Relaxed structures from a DFT study of these cases:
- bis(2,4-dimethylpentadienyl)ruthenium adsorbed on AlN(0001), with NH2 on three in four of the top Al atoms and NH3 on the rest
- the reaction N-H* + Ru(dmpd)2 → N-Ru(dmpd)* + Hdmpd (Ru(dmpd)2 = bis(2,4-dimethylpentadienyl)ruthenium) on AlN(0001), with NH2 on three in four of the top Al atoms and NH3 on the rest

They can include metastable forms and reference structures, such as a clean host or a free molecule. Learned potentials proposed many of the starting structures, and made any amorphous part.

A slab (Al48C14H58N60Ru), relaxed in r2SCAN+rVV10 with the first 57 atoms held:
181
Lattice="10.7517 0 0 -5.3759 9.3113 0 0 0 35" pbc="T T F"
H 1.787 0.009 6
H -0.886 1.552 6
H 1.786 3.095 6
H 7.163 3.113 6
H 4.49 4.656 6
H 1.787 6.216 6
H 7.163 6.199 6
H -0.885 7.759 6
H 1.787 9.303 6
N 7.169 0.002 7.022
N 4.48 1.552 7.023
N 9.854 1.552 7.022
N 1.793 3.106 7.022
N 7.169 3.103 7.022
N -0.896 4.656 7.023
N 4.478 4.656 7.022
N -3.583 6.209 7.023
N 1.793 6.206 7.022
N -0.897 7.76 7.023
N 4.48 7.759 7.023
N -3.583 9.31 7.023
Al 3.621 0.063 7.587
Al 0.896 1.552 7.617
Al 6.199 1.552 7.587
Al 3.62 3.04 7.587
Al -1.755 3.167 7.587
Al 0.823 4.656 7.587
Al 6.272 4.656 7.617
Al -1.755 6.144 7.587
Al 3.62 6.271 7.587
Al 0.896 7.76 7.617
Al 6.199 7.759 7.587
Al 3.621 9.248 7.587
N 3.584 0 9.482
N 8.96 0 9.482
N 0.896 1.552 9.482
N 6.272 1.552 9.482
N -1.792 3.104 9.482
N 3.584 3.104 9.482
N 0.896 4.656 9.482
N 6.272 4.656 9.482
N -1.792 6.208 9.482
N 3.584 6.208 9.482
N -4.48 7.759 9.482
N 0.896 7.759 9.482
Al 1.792 0 10.07
Al 7.168 0 10.07
Al -0.896 1.552 10.07
Al 4.48 1.552 10.07
Al 1.792 3.104 10.07
Al 7.168 3.104 10.07
Al -0.896 4.656 10.07
Al 4.48 4.656 10.07
Al -3.584 6.208 10.07
Al 1.792 6.208 10.07
Al -0.896 7.759 10.07
Al 4.48 7.759 10.07
N 1.791 0.005 11.948
N -0.89 1.552 11.948
N 7.165 3.109 11.948
N 7.163 6.204 11.949
N -0.891 7.758 11.948
N 1.789 9.306 11.947
N 4.479 1.552 11.957
N 1.789 3.102 11.953
N -0.895 4.657 11.956
N 4.482 4.654 11.953
N 1.792 6.21 11.953
N 4.48 7.758 11.957
Al 8.957 0.005 12.556
Al 0.897 1.552 12.583
Al 6.277 1.552 12.557
Al 3.579 3.107 12.57
Al 8.957 3.099 12.558
Al 0.9 4.658 12.569
Al 6.271 4.657 12.584
Al -1.797 6.212 12.56
Al 3.584 6.202 12.57
Al -4.473 7.761 12.561
Al 0.896 7.758 12.582
Al -1.793 9.305 12.559
N 8.957 0.007 14.433
N 6.279 1.551 14.433
N 8.956 3.099 14.435
N -1.802 6.211 14.439
N -4.472 7.767 14.441
N -1.79 9.301 14.438
N 0.898 1.552 14.463
N 3.577 3.099 14.457
N 0.895 4.662 14.455
N 6.269 4.657 14.465
N 3.591 6.203 14.458
N 0.895 7.756 14.461
Al 4.487 1.543 14.975
Al -0.907 4.655 14.979
Al 4.483 7.77 14.976
Al 1.8 0.008 15.076
Al 7.168 0.001 15.071
Al 9.854 1.551 15.073
Al 1.78 3.105 15.086
Al 7.17 3.103 15.073
Al 4.482 4.644 15.091
Al 1.799 6.213 15.086
Al 7.159 6.21 15.074
Al -0.893 7.751 15.073
N 7.113 0.004 16.934
N 1.887 0.085 16.939
N -0.867 1.5 16.935
N 4.524 1.469 16.914
N 1.643 3.167 16.932
N 7.203 3.154 16.935
N 4.528 4.516 16.936
N -0.99 4.668 16.918
N 7.066 6.245 16.939
N 1.89 6.298 16.922
N -0.874 7.651 16.934
N 4.548 7.855 16.913
H 5.372 0.937 17.19
H 3.661 0.992 17.228
H -0.065 2.059 17.233
H 6.317 3.563 17.236
H -1.872 4.203 17.202
H -0.967 5.652 17.237
H 5.396 7.347 17.22
H 1.824 8.34 17.228
H 4.591 8.857 17.187
H 1.108 0.596 17.338
H 4.581 2.419 17.288
H -0.196 4.145 17.295
H 1.797 4.083 17.333
H 7.048 5.306 17.327
H 3.709 7.435 17.316
H -0.038 8.066 17.33
H 7.908 0.454 17.375
H 9.1 1.963 17.379
H 7.206 2.244 17.383
H 3.692 4.24 17.429
H 2.622 5.821 17.427
H -2.865 6.658 17.37
H -1.627 8.164 17.381
H -3.547 8.488 17.386
H 2.062 2.468 17.532
H 5.005 5.213 17.492
H 1.086 6.388 17.527
H 5.666 6.412 19.319
H 2.361 4.581 19.438
H 0.494 9.11 19.4
H 0.723 5.349 19.603
C 2.825 7.35 20.035
C 3.132 4.884 20.133
C 3.675 6.202 20.122
H 3.316 8.32 20.073
C 1.41 7.359 20.185
C 0.63 6.165 20.304
C 5.155 6.427 20.288
H 3.838 4.09 20.365
C 0.753 8.699 20.382
H -0.39 6.322 20.641
H 5.37 7.386 20.764
H 6.785 0.108 20.875
H 5.594 5.63 20.889
H -0.166 8.6 20.958
Ru 2.249 6.064 21.753
H 3.836 2.955 22.426
H 1.57 3.417 22.599
H 5.089 4.148 22.816
H 8.155 0.003 22.93
C 1.702 4.403 23.035
C 4.141 3.718 23.142
H 0.737 8.085 23.141
H 4.362 8.536 23.111
C 3.061 4.753 23.316
C 1.25 7.155 23.37
C 2.662 7.254 23.518
C 3.35 8.593 23.515
C 3.476 6.081 23.601
H 0.898 4.687 23.697
H 4.549 6.241 23.671
H 0.672 6.486 23.99
H 4.313 3.215 24.099
H 3.413 8.983 24.536

A slab (Al48C14H58N60Ru), relaxed in r2SCAN+rVV10 with the first 57 atoms held:
181
Lattice="10.7517 0 0 -5.3759 9.3113 0 0 0 35" pbc="T T F"
H 1.787 0.009 6
H -0.886 1.552 6
H 1.786 3.095 6
H 7.163 3.113 6
H 4.49 4.656 6
H 1.787 6.216 6
H 7.163 6.199 6
H -0.885 7.759 6
H 1.787 9.303 6
N 7.169 0.002 7.022
N 4.48 1.552 7.023
N 9.854 1.552 7.022
N 1.793 3.106 7.022
N 7.169 3.103 7.022
N -0.896 4.656 7.023
N 4.478 4.656 7.022
N -3.583 6.209 7.023
N 1.793 6.206 7.022
N -0.897 7.76 7.023
N 4.48 7.759 7.023
N -3.583 9.31 7.023
Al 3.621 0.063 7.587
Al 0.896 1.552 7.617
Al 6.199 1.552 7.587
Al 3.62 3.04 7.587
Al -1.755 3.167 7.587
Al 0.823 4.656 7.587
Al 6.272 4.656 7.617
Al -1.755 6.144 7.587
Al 3.62 6.271 7.587
Al 0.896 7.76 7.617
Al 6.199 7.759 7.587
Al 3.621 9.248 7.587
N 3.584 0 9.482
N 8.96 0 9.482
N 0.896 1.552 9.482
N 6.272 1.552 9.482
N -1.792 3.104 9.482
N 3.584 3.104 9.482
N 0.896 4.656 9.482
N 6.272 4.656 9.482
N -1.792 6.208 9.482
N 3.584 6.208 9.482
N -4.48 7.759 9.482
N 0.896 7.759 9.482
Al 1.792 0 10.07
Al 7.168 0 10.07
Al -0.896 1.552 10.07
Al 4.48 1.552 10.07
Al 1.792 3.104 10.07
Al 7.168 3.104 10.07
Al -0.896 4.656 10.07
Al 4.48 4.656 10.07
Al -3.584 6.208 10.07
Al 1.792 6.208 10.07
Al -0.896 7.759 10.07
Al 4.48 7.759 10.07
N 1.791 0.007 11.945
N 7.162 6.202 11.945
N -0.889 7.756 11.945
N -0.894 1.549 11.952
N 4.481 1.554 11.957
N 1.786 3.104 11.951
N 7.169 3.108 11.952
N -0.894 4.654 11.958
N 4.483 4.652 11.951
N 1.794 6.213 11.952
N 4.477 7.759 11.957
N 1.788 9.31 11.953
Al 8.953 0.003 12.568
Al 0.894 1.555 12.581
Al 6.278 1.556 12.568
Al 3.575 3.107 12.567
Al 8.96 3.097 12.568
Al 0.903 4.662 12.567
Al 6.27 4.653 12.582
Al -1.798 6.211 12.552
Al 3.585 6.199 12.568
Al -4.474 7.762 12.55
Al 0.898 7.759 12.583
Al -1.791 9.304 12.551
N -1.804 6.211 14.426
N -4.471 7.767 14.423
N -1.787 9.297 14.424
N 0.894 1.555 14.459
N 6.275 1.564 14.454
N -1.784 3.096 14.453
N 3.563 3.098 14.452
N 0.902 4.676 14.453
N 6.27 4.653 14.46
N 3.598 6.193 14.454
N 0.898 7.759 14.462
N 3.572 9.308 14.454
Al 4.473 1.544 14.971
Al -0.9 4.665 14.971
Al 4.491 7.759 14.973
Al 1.803 0.003 15.053
Al 7.154 0.004 15.09
Al 9.858 1.539 15.09
Al 1.767 3.11 15.086
Al 7.178 3.114 15.091
Al 4.485 4.63 15.085
Al 1.811 6.225 15.087
Al 7.159 6.214 15.057
Al -0.898 7.748 15.062
N 1.873 0.128 16.901
N 7.005 0.055 16.938
N 9.892 1.396 16.935
N 4.422 1.468 16.901
N 1.578 3.166 16.93
N 7.301 3.219 16.937
N 4.538 4.439 16.927
N -0.934 4.752 16.903
N 7.03 6.217 16.914
N 1.956 6.366 16.93
N -0.838 7.631 16.921
N 4.591 7.748 16.905
H 1.007 0.573 17.201
H 5.208 0.884 17.213
H 3.515 1.032 17.176
H -1.83 4.359 17.218
H 7.099 5.248 17.224
H -0.866 5.758 17.171
H 5.426 7.181 17.17
H -0.012 8.146 17.224
H 4.709 8.714 17.231
H 4.519 2.416 17.274
H -0.155 4.197 17.269
H 3.723 7.352 17.277
H 7.196 0.923 17.416
H 9.075 1.095 17.445
H 7.972 2.638 17.418
H 1.803 4.03 17.401
H 3.689 4.194 17.417
H 2.601 5.745 17.399
H -2.985 6.696 17.417
H -1.598 8.069 17.427
H -3.464 8.588 17.447
H -0.344 2.089 17.462
H 1.908 2.39 17.49
H 6.448 3.299 17.475
H 5.067 5.095 17.486
H 1.131 6.482 17.504
H 2.002 8.583 17.461
H 0.146 9.164 19.329
H 0.651 0.401 19.403
H 6.039 5.949 19.376
H 2.151 1.445 19.525
C -2.547 7.956 20.025
H -1.952 7.047 20.073
C -3.965 7.796 20.141
C -4.834 8.923 20.133
C -1.83 9.179 20.137
C 2.902 1.142 20.239
C 6.251 6.405 20.349
C -0.337 9.086 20.31
H 4.884 8.717 20.398
H 3.549 1.955 20.559
H -0.023 8.141 20.758
H 5.41 0.598 20.92
H 6.962 5.762 20.872
H 5.319 6.433 20.914
Ru -3.346 9.141 21.731
H 3.929 9.233 22.453
H 0.04 1.707 22.559
H -0.718 7.157 22.929
H 4.383 7.579 22.904
C 0.851 1.133 22.999
H 4.547 0.229 23.069
H -2.152 6.139 23.154
C 4.463 8.63 23.186
C 3.488 0.229 23.314
C -4.861 9.089 23.32
C -1.618 7.014 23.529
C -2.469 8.255 23.506
H 1.491 1.721 23.638
C -3.886 8.1 23.618
H 6.497 7.082 23.723
H 3.185 1.072 23.917
H 3.952 8.759 24.145
H -1.294 6.8 24.552

A slab (Al48C14H58N60Ru), relaxed in r2SCAN+rVV10 with the first 57 atoms held:
181
Lattice="10.7517 0 0 -5.3759 9.3113 0 0 0 35" pbc="T T F"
H 1.787 0.009 6
H -0.886 1.552 6
H 1.786 3.095 6
H 7.163 3.113 6
H 4.49 4.656 6
H 1.787 6.216 6
H 7.163 6.199 6
H -0.885 7.759 6
H 1.787 9.303 6
N 7.169 0.002 7.022
N 4.48 1.552 7.023
N 9.854 1.552 7.022
N 1.793 3.106 7.022
N 7.169 3.103 7.022
N -0.896 4.656 7.023
N 4.478 4.656 7.022
N -3.583 6.209 7.023
N 1.793 6.206 7.022
N -0.897 7.76 7.023
N 4.48 7.759 7.023
N -3.583 9.31 7.023
Al 3.621 0.063 7.587
Al 0.896 1.552 7.617
Al 6.199 1.552 7.587
Al 3.62 3.04 7.587
Al -1.755 3.167 7.587
Al 0.823 4.656 7.587
Al 6.272 4.656 7.617
Al -1.755 6.144 7.587
Al 3.62 6.271 7.587
Al 0.896 7.76 7.617
Al 6.199 7.759 7.587
Al 3.621 9.248 7.587
N 3.584 0 9.482
N 8.96 0 9.482
N 0.896 1.552 9.482
N 6.272 1.552 9.482
N -1.792 3.104 9.482
N 3.584 3.104 9.482
N 0.896 4.656 9.482
N 6.272 4.656 9.482
N -1.792 6.208 9.482
N 3.584 6.208 9.482
N -4.48 7.759 9.482
N 0.896 7.759 9.482
Al 1.792 0 10.07
Al 7.168 0 10.07
Al -0.896 1.552 10.07
Al 4.48 1.552 10.07
Al 1.792 3.104 10.07
Al 7.168 3.104 10.07
Al -0.896 4.656 10.07
Al 4.48 4.656 10.07
Al -3.584 6.208 10.07
Al 1.792 6.208 10.07
Al -0.896 7.759 10.07
Al 4.48 7.759 10.07
N -0.891 1.55 11.949
N 1.789 3.099 11.947
N 7.167 3.109 11.948
N 4.486 4.656 11.948
N 1.789 6.213 11.948
N 1.788 9.308 11.948
N 1.792 0.003 11.954
N 4.481 1.551 11.956
N -0.898 4.656 11.957
N 7.165 6.207 11.954
N -0.893 7.758 11.953
N 4.481 7.761 11.956
Al 8.955 0.005 12.561
Al 0.895 1.551 12.582
Al 6.278 1.554 12.561
Al 3.581 3.108 12.556
Al 8.958 3.097 12.561
Al 0.901 4.656 12.556
Al 6.274 4.656 12.582
Al -1.796 6.21 12.569
Al 3.582 6.204 12.556
Al -4.476 7.762 12.569
Al 0.895 7.761 12.582
Al -1.791 9.307 12.568
N 8.95 0.003 14.442
N 6.28 1.56 14.44
N 3.58 3.109 14.432
N 8.962 3.093 14.441
N 0.902 4.655 14.433
N 3.581 6.204 14.432
N 0.895 1.551 14.462
N 6.274 4.657 14.461
N -1.798 6.204 14.456
N -4.48 7.768 14.457
N 0.894 7.762 14.462
N -1.784 9.308 14.455
Al 4.484 1.562 14.978
Al -0.889 4.648 14.978
Al 4.47 7.758 14.981
Al 1.801 0.01 15.081
Al 7.157 0.002 15.076
Al 9.859 1.543 15.075
Al 1.792 3.106 15.073
Al 7.174 3.112 15.075
Al 4.476 4.654 15.067
Al 1.795 6.206 15.067
Al 7.157 6.212 15.085
Al -0.893 7.749 15.087
N 7.053 0.037 16.938
N 1.901 0.11 16.927
N 9.879 1.438 16.938
N 4.533 1.629 16.917
N 1.73 3.111 16.934
N 7.249 3.179 16.94
N -0.856 4.562 16.918
N 4.509 4.609 16.928
N 7.029 6.231 16.926
N 1.817 6.262 16.929
N -0.866 7.614 16.93
N 4.373 7.773 16.921
H 5.376 1.119 17.233
H 1.817 2.14 17.237
H 4.57 2.625 17.202
H -0.008 4.029 17.196
H -1.718 4.083 17.23
H 5.31 5.184 17.197
H 0.921 6.674 17.197
H 3.486 7.31 17.197
H 4.389 8.76 17.232
H 3.684 1.201 17.296
H -0.048 1.875 17.337
H 6.448 3.669 17.327
H -0.805 5.507 17.304
H 5.158 7.258 17.323
H 1.631 8.415 17.335
H 7.869 0.442 17.384
H 9.114 1.936 17.38
H 7.195 2.264 17.375
H 2.516 3.569 17.382
H 3.724 5.067 17.378
H 1.808 5.355 17.38
H -3.612 7.094 17.438
H -1.696 7.269 17.392
H -2.802 8.817 17.378
H 1.056 0.131 17.482
H 7.396 5.479 17.493
H -0.444 8.317 17.522
H 5.623 5.038 19.42
H 0.484 6.752 19.396
H -4.032 8.641 19.493
H -2.313 9.229 19.623
H -2.133 5.291 20.129
C -2.447 6.332 20.083
C 6.899 6.575 20.201
C -1.413 7.302 20.201
C -4.369 7.902 20.204
C -1.668 8.706 20.314
C 5.992 5.39 20.389
C -0.007 6.791 20.373
H 5.331 7.996 20.461
H -0.814 9.297 20.632
H 0.028 5.79 20.807
H 6.498 4.557 20.88
H 5.119 5.668 20.982
H 0.576 7.468 20.997
Ru -2.878 7.675 21.798
H 4.595 8.834 22.529
H 1.182 0.753 22.658
H -1.005 4.959 22.94
H 4.514 7.109 22.938
H -0.364 7.256 23.141
C -3.603 9.261 23.088
H 8.07 4.432 23.171
C 4.913 8.077 23.246
C -1.371 7.58 23.386
C -4.34 8.072 23.388
C -1.899 5.091 23.549
C -2.323 6.535 23.556
H 2.567 0.299 23.729
C -3.719 6.825 23.666
H 6.367 5.97 23.751
H -1.402 8.466 24.003
H 4.463 8.335 24.21
H -1.648 4.771 24.566

A slab (Al48C14H58N60Ru), relaxed in r2SCAN+rVV10 with the first 57 atoms held:
181
Lattice="10.7517 0 0 -5.3759 9.3113 0 0 0 35" pbc="T T F"
H 1.787 0.009 6
H -0.886 1.552 6
H 1.786 3.095 6
H 7.163 3.113 6
H 4.49 4.656 6
H 1.787 6.216 6
H 7.163 6.199 6
H -0.885 7.759 6
H 1.787 9.303 6
N 7.169 0.002 7.022
N 4.48 1.552 7.023
N 9.854 1.552 7.022
N 1.793 3.106 7.022
N 7.169 3.103 7.022
N -0.896 4.656 7.023
N 4.478 4.656 7.022
N -3.583 6.209 7.023
N 1.793 6.206 7.022
N -0.897 7.76 7.023
N 4.48 7.759 7.023
N -3.583 9.31 7.023
Al 3.621 0.063 7.587
Al 0.896 1.552 7.617
Al 6.199 1.552 7.587
Al 3.62 3.04 7.587
Al -1.755 3.167 7.587
Al 0.823 4.656 7.587
Al 6.272 4.656 7.617
Al -1.755 6.144 7.587
Al 3.62 6.271 7.587
Al 0.896 7.76 7.617
Al 6.199 7.759 7.587
Al 3.621 9.248 7.587
N 3.584 0 9.482
N 8.96 0 9.482
N 0.896 1.552 9.482
N 6.272 1.552 9.482
N -1.792 3.104 9.482
N 3.584 3.104 9.482
N 0.896 4.656 9.482
N 6.272 4.656 9.482
N -1.792 6.208 9.482
N 3.584 6.208 9.482
N -4.48 7.759 9.482
N 0.896 7.759 9.482
Al 1.792 0 10.07
Al 7.168 0 10.07
Al -0.896 1.552 10.07
Al 4.48 1.552 10.07
Al 1.792 3.104 10.07
Al 7.168 3.104 10.07
Al -0.896 4.656 10.07
Al 4.48 4.656 10.07
Al -3.584 6.208 10.07
Al 1.792 6.208 10.07
Al -0.896 7.759 10.07
Al 4.48 7.759 10.07
N 1.791 0.007 11.946
N 7.163 6.204 11.946
N -0.89 7.757 11.946
N -0.892 1.549 11.951
N 4.48 1.554 11.958
N 1.787 3.104 11.952
N 7.169 3.109 11.951
N -0.894 4.655 11.957
N 4.483 4.652 11.952
N 1.794 6.212 11.952
N 4.478 7.758 11.957
N 1.787 9.309 11.95
Al 8.954 0.002 12.563
Al 0.896 1.554 12.582
Al 6.277 1.556 12.564
Al 3.576 3.107 12.568
Al 8.961 3.098 12.565
Al 0.903 4.661 12.569
Al 6.27 4.655 12.582
Al -1.798 6.211 12.553
Al 3.585 6.199 12.568
Al -4.474 7.763 12.553
Al 0.898 7.758 12.582
Al -1.792 9.304 12.554
N 6.274 1.564 14.447
N -1.782 3.096 14.448
N -1.804 6.21 14.429
N -4.471 7.771 14.429
N -1.789 9.299 14.429
N 3.572 9.306 14.445
N 0.898 1.554 14.46
N 3.565 3.099 14.455
N 0.901 4.675 14.455
N 6.27 4.656 14.46
N 3.598 6.193 14.455
N 0.897 7.757 14.46
Al 4.476 1.544 14.971
Al -0.9 4.663 14.974
Al 4.488 7.76 14.973
Al 1.802 0.006 15.066
Al 7.155 0.005 15.082
Al 9.858 1.536 15.079
Al 1.769 3.11 15.087
Al 7.18 3.112 15.083
Al 4.486 4.633 15.088
Al 1.809 6.225 15.088
Al 7.158 6.216 15.06
Al -0.897 7.748 15.062
N 1.881 0.101 16.928
N 7.006 0.058 16.922
N 9.898 1.382 16.921
N 4.428 1.472 16.906
N 1.584 3.165 16.931
N 7.281 3.228 16.923
N 4.533 4.447 16.934
N -0.941 4.746 16.909
N 7.04 6.231 16.923
N 1.946 6.363 16.932
N -0.844 7.64 16.925
N 4.578 7.764 16.905
H 1.03 0.562 17.248
H 5.221 0.895 17.217
H 3.525 1.026 17.18
H -1.837 4.353 17.226
H 7.076 5.253 17.211
H -0.872 5.749 17.183
H 5.413 7.207 17.184
H -0.014 8.16 17.212
H 4.682 8.741 17.211
H 4.518 2.424 17.271
H -0.166 4.192 17.283
H 3.711 7.37 17.28
H 7.181 0.92 17.417
H 9.049 1.157 17.417
H -0.339 2.098 17.42
H 6.414 3.338 17.433
H 1.783 4.038 17.399
H 3.671 4.202 17.401
H 2.593 5.756 17.413
H -2.921 6.654 17.396
H -1.604 8.112 17.402
H -3.514 8.516 17.401
H 1.894 2.398 17.512
H 7.92 2.663 17.461
H 5.042 5.111 17.504
H 1.124 6.494 17.506
H 2.001 8.592 17.453
H 7.13 4.92 19.399
H 0.526 8.499 19.386
H -1.004 2.226 19.514
H 9.425 0.429 19.636
C 6.952 1.946 20.072
H 5.888 2.172 20.1
C 7.302 0.573 20.203
C -1.5 2.876 20.219
C 7.841 3.061 20.196
C 8.655 0.122 20.329
C 7.238 4.428 20.372
C 0.798 8.902 20.368
H -0.918 3.755 20.482
H 3.383 8.402 20.655
H 5.28 0.044 20.8
H 6.253 4.387 20.841
H -2.863 5.058 20.98
H 1.105 8.062 20.99
Ru 8.315 1.683 21.805
H 0.135 4.011 22.56
H 0.28 1.697 22.703
H 5.019 1.342 22.901
H -1.341 4.908 22.963
C -0.715 1.562 23.118
H 5.354 3.066 23.14
H 1.352 8.99 23.132
C -0.685 4.093 23.272
C 7.49 0.41 23.385
C -1.41 2.78 23.406
C 7.025 1.746 23.545
C 5.554 2.063 23.52
C 7.947 2.833 23.666
H 7.513 3.827 23.746
H 9.958 0.701 23.763
H 8.274 0.016 24.014
H -0.248 4.361 24.239
H 5.139 1.993 24.53

A slab (Al48C14H58N60Ru), relaxed in r2SCAN+rVV10 with the first 57 atoms held:
181
Lattice="10.7517 0 0 -5.3759 9.3113 0 0 0 35" pbc="T T F"
H 1.787 0.009 6
H -0.886 1.552 6
H 1.786 3.095 6
H 7.163 3.113 6
H 4.49 4.656 6
H 1.787 6.216 6
H 7.163 6.199 6
H -0.885 7.759 6
H 1.787 9.303 6
N 7.169 0.002 7.022
N 4.48 1.552 7.023
N 9.854 1.552 7.022
N 1.793 3.106 7.022
N 7.169 3.103 7.022
N -0.896 4.656 7.023
N 4.478 4.656 7.022
N -3.583 6.209 7.023
N 1.793 6.206 7.022
N -0.897 7.76 7.023
N 4.48 7.759 7.023
N -3.583 9.31 7.023
Al 3.621 0.063 7.587
Al 0.896 1.552 7.617
Al 6.199 1.552 7.587
Al 3.62 3.04 7.587
Al -1.755 3.167 7.587
Al 0.823 4.656 7.587
Al 6.272 4.656 7.617
Al -1.755 6.144 7.587
Al 3.62 6.271 7.587
Al 0.896 7.76 7.617
Al 6.199 7.759 7.587
Al 3.621 9.248 7.587
N 3.584 0 9.482
N 8.96 0 9.482
N 0.896 1.552 9.482
N 6.272 1.552 9.482
N -1.792 3.104 9.482
N 3.584 3.104 9.482
N 0.896 4.656 9.482
N 6.272 4.656 9.482
N -1.792 6.208 9.482
N 3.584 6.208 9.482
N -4.48 7.759 9.482
N 0.896 7.759 9.482
Al 1.792 0 10.07
Al 7.168 0 10.07
Al -0.896 1.552 10.07
Al 4.48 1.552 10.07
Al 1.792 3.104 10.07
Al 7.168 3.104 10.07
Al -0.896 4.656 10.07
Al 4.48 4.656 10.07
Al -3.584 6.208 10.07
Al 1.792 6.208 10.07
Al -0.896 7.759 10.07
Al 4.48 7.759 10.07
N 1.791 0.005 11.948
N -0.889 1.552 11.947
N 7.165 3.11 11.947
N 7.163 6.204 11.948
N -0.891 7.757 11.948
N 1.788 9.306 11.947
N 4.477 1.553 11.956
N 1.79 3.103 11.954
N -0.894 4.657 11.956
N 4.482 4.654 11.955
N 1.793 6.21 11.954
N 4.48 7.757 11.957
Al 8.958 0.004 12.553
Al 0.898 1.553 12.583
Al 6.277 1.553 12.553
Al 3.58 3.107 12.572
Al 8.958 3.099 12.554
Al 0.901 4.658 12.571
Al 6.27 4.657 12.584
Al -1.798 6.212 12.56
Al 3.583 6.202 12.572
Al -4.474 7.762 12.561
Al 0.895 7.756 12.582
Al -1.793 9.305 12.559
N 8.958 0.006 14.427
N 6.278 1.554 14.428
N 8.957 3.098 14.429
N -1.805 6.21 14.439
N -4.473 7.768 14.441
N -1.788 9.3 14.438
N 0.9 1.554 14.462
N 3.577 3.1 14.462
N 0.895 4.663 14.459
N 6.268 4.658 14.465
N 3.59 6.204 14.463
N 0.895 7.754 14.461
Al 4.489 1.542 14.979
Al -0.909 4.654 14.976
Al 4.482 7.772 14.98
Al 1.802 0.008 15.073
Al 7.168 0.006 15.059
Al 9.853 1.55 15.066
Al 1.78 3.106 15.091
Al 7.173 3.101 15.066
Al 4.484 4.645 15.092
Al 1.798 6.215 15.091
Al 7.156 6.211 15.077
Al -0.894 7.748 15.074
N 1.885 0.093 16.935
N -0.846 1.488 16.922
N 4.522 1.455 16.915
N 1.645 3.156 16.939
N 7.199 3.177 16.923
N 4.516 4.515 16.943
N -1.005 4.665 16.913
N 7.046 6.249 16.94
N 1.89 6.301 16.938
N -0.869 7.635 16.936
N 4.54 7.861 16.917
N 1.701 9.286 16.905
H 5.36 0.909 17.194
H 3.654 0.985 17.229
H -0.076 2.088 17.222
H 6.3 3.576 17.201
H -1.895 4.201 17.185
H -0.983 5.652 17.225
H 5.385 7.353 17.233
H 1.828 8.312 17.185
H 4.587 8.869 17.176
H 1.079 0.589 17.303
H 4.589 2.394 17.31
H -0.217 4.141 17.297
H 7.024 5.312 17.33
H 3.697 7.458 17.327
H -0.044 8.103 17.302
H 9.1 1.85 17.415
H 7.238 2.297 17.422
H 1.777 4.055 17.381
H 3.675 4.188 17.397
H 2.611 5.78 17.415
H -2.896 6.667 17.385
H -1.632 8.127 17.389
H -3.54 8.501 17.393
H 7.762 0.475 17.454
H 2.034 2.43 17.526
H 4.946 5.232 17.513
H 1.067 6.353 17.522
H -0.052 0.329 19.339
H 5.74 3.456 19.367
H 1.883 8.103 19.392
H 0.317 9.05 19.525
C 7.984 1.492 20.014
C 8.709 0.262 20.119
C 6.576 1.651 20.142
H 8.573 2.406 20.063
C 2.657 8.32 20.114
C 5.675 0.544 20.244
C 10.2 0.338 20.313
C 6.054 3.05 20.335
H 3.268 7.459 20.372
H 4.674 0.803 20.577
H 6.804 3.728 20.747
H -0.251 1.248 20.836
H 5.181 8.786 20.876
H 5.18 3.049 20.986
Ru 7.244 0.275 21.721
H 3.152 6.349 22.415
H 0.933 7.017 22.548
H 8.06 3.457 22.9
H 4.504 7.414 22.851
C 1.148 7.985 22.99
H 5.904 2.426 23.09
H -1.193 2.54 23.136
C 3.51 7.074 23.146
C 6.324 1.452 23.323
C 2.529 8.207 23.297
C 7.737 1.422 23.496
C 8.544 2.692 23.508
C 8.436 0.179 23.593
H 0.362 8.342 23.637
H 9.518 0.238 23.685
H 5.676 0.839 23.933
H 3.602 6.551 24.102
H 8.611 3.084 24.528
